Relaxed structures: R-3m Bi3Se4(0001) on P63/mcm Ta5N6(0001)

4 cells of Bi3Se4(0001) on 3 of Ta5N6(0001), with [2-1-10] along [1-100]; the film is strained by +3.6% and +3.6% in the plane and −6.0% along its normal. The learned potential PET-MAD placed the film on the substrate, for up to three pairs of terminations. DFT then relaxed up to 6 Å on each side of the interface, with the rest of the substrate held and the rest of the film rigid, and the same atoms of each slab alone.

The interface (12 Bi, 54 N, 16 Se and 45 Ta atoms), relaxed in r2SCAN+rVV10:
127
Lattice="0 8.9633 0 -7.7625 -4.4817 0 0 0 40.32" pbc="T T F"
Ta -2.587 1.488 6.744
Ta -5.174 5.97 6.744
Ta 0.001 5.97 6.744
N -6.016 -1.55 7.651
N -3.411 0.04 7.659
N -6.094 1.503 7.656
N -0.919 1.503 7.656
N -3.428 2.931 7.651
N -5.998 4.522 7.659
N -0.823 4.522 7.659
N -3.506 5.985 7.656
N -0.841 7.413 7.651
Ta -6.956 -3.005 9.007
Ta -4.299 -1.441 9.008
Ta -6.858 -0.044 9.008
Ta -1.683 -0.044 9.008
Ta -4.369 1.477 9.007
Ta -6.886 3.041 9.008
Ta -1.711 3.041 9.008
Ta -4.271 4.438 9.008
Ta -1.781 5.959 9.007
N -6.035 -1.523 10.328
N -3.429 0.013 10.327
N -6.062 1.503 10.328
N -0.887 1.503 10.328
N -3.448 2.959 10.328
N -6.016 4.495 10.327
N -0.841 4.495 10.327
N -3.474 5.985 10.328
N -0.861 7.441 10.328
Ta -7.761 1.491 11.595
Ta -2.586 1.491 11.595
Ta -5.177 2.984 11.58
Ta -0.003 2.984 11.58
Ta -5.174 5.972 11.595
Ta -2.59 7.466 11.58
N -6.881 -2.956 12.872
N -4.294 -1.526 12.872
N -6.937 0 12.872
N -1.762 0 12.872
N -4.294 1.526 12.872
N -6.881 2.956 12.872
N -1.706 2.956 12.872
N -4.35 4.482 12.872
N -1.706 6.008 12.872
Ta -6.013 -1.451 14.21
Ta -3.499 0 14.21
Ta -6.013 1.451 14.21
Ta -0.838 1.451 14.21
Ta -3.425 3.031 14.21
Ta -6.087 4.482 14.21
Ta -0.912 4.482 14.21
Ta -3.425 5.933 14.21
Ta -0.838 7.512 14.21
N -6.881 -2.956 15.548
N -4.294 -1.526 15.548
N -6.937 0 15.548
N -1.762 0 15.548
N -4.294 1.526 15.548
N -6.881 2.956 15.548
N -1.706 2.956 15.548
N -4.35 4.482 15.548
N -1.706 6.008 15.548
Ta -7.753 -1.503 16.792
Ta -5.168 2.978 16.802
Ta -2.581 7.465 16.796
Ta -5.179 -2.982 16.865
Ta -2.593 1.5 16.863
Ta -0.003 5.986 16.859
N -6.037 -1.51 18.032
N -3.431 0.006 18.023
N -6.054 1.512 18.036
N -0.88 1.512 18.021
N -3.454 2.971 18.035
N -6.014 4.485 18.027
N -0.837 4.487 18.014
N -3.469 5.993 18.024
N -0.859 7.456 18.026
Ta -6.963 -3.008 19.372
Ta -4.303 -1.433 19.383
Ta -6.854 -0.047 19.372
Ta -1.683 -0.041 19.375
Ta -4.372 1.469 19.383
Ta -1.718 3.048 19.37
Ta -6.892 3.05 19.381
Ta -4.266 4.44 19.376
Ta -1.786 5.958 19.364
N -0.825 4.533 20.641
N -6.02 -1.571 20.687
N -3.393 0.049 20.663
N -6.123 1.509 20.7
N -0.941 1.522 20.653
N -3.43 2.911 20.687
N -5.982 4.53 20.684
N -3.515 5.993 20.664
N -0.855 7.404 20.663
Ta -2.573 1.515 21.736
Ta -5.176 5.955 21.718
Ta -0.01 5.96 21.705
Se -7.633 -0.328 23.627
Bi -7.506 -3.19 23.885
Se -4.018 0.565 23.893
Se -0.149 7.434 23.93
Se -4.227 5.482 24.082
Bi -2.396 2.892 24.381
Bi -2.788 -1.484 25.372
Bi -6.422 1.146 25.568
Se -5.189 -1.23 27.197
Se -1.414 0.764 27.234
Se -1.194 5.428 27.198
Se -5.175 3.23 27.306
Bi -3.881 0.977 28.754
Bi 0 3.218 28.754
Bi -3.881 5.458 28.754
Bi 0 7.699 28.754
Se -6.469 -3.505 30.291
Se -2.587 -1.264 30.291
Se -6.469 0.977 30.291
Se -2.587 3.218 30.291
Bi -5.175 -1.259 32.18
Bi -1.294 0.982 32.18
Bi -5.175 3.222 32.18
Bi -1.294 5.463 32.18
Se -3.884 0.979 33.471
Se -0.003 3.22 33.471
Se -3.884 5.461 33.471
Se -0.003 7.701 33.471

The strained slab of R-3m Bi3Se4(0001) alone (12 Bi and 16 Se atoms), relaxed in r2SCAN+rVV10:
28
Lattice="0 8.9633 0 -7.7625 -4.4817 0 0 0 23.04" pbc="T T F"
Se -7.728 -1.408 6.801
Se -3.847 0.833 6.801
Se -7.728 3.074 6.801
Se -3.847 5.315 6.801
Bi -6.375 -3.545 8.102
Bi -2.494 -1.305 8.102
Bi -6.375 0.936 8.102
Bi -2.494 3.177 8.102
Se -5.15 -1.423 9.986
Se -1.269 0.818 9.986
Se -5.15 3.058 9.986
Se -1.269 5.299 9.986
Bi -7.691 -1.343 11.518
Bi -3.809 0.898 11.518
Bi -7.691 3.139 11.518
Bi -3.809 5.38 11.518
Se -6.397 -3.583 13.055
Se -2.516 -1.342 13.055
Se -6.397 0.899 13.055
Se -2.516 3.139 13.055
Bi -5.104 -1.338 14.944
Bi -1.223 0.903 14.944
Bi -5.104 3.144 14.944
Bi -1.223 5.385 14.944
Se -7.694 -1.341 16.235
Se -3.813 0.9 16.235
Se -7.694 3.141 16.235
Se -3.813 5.382 16.235
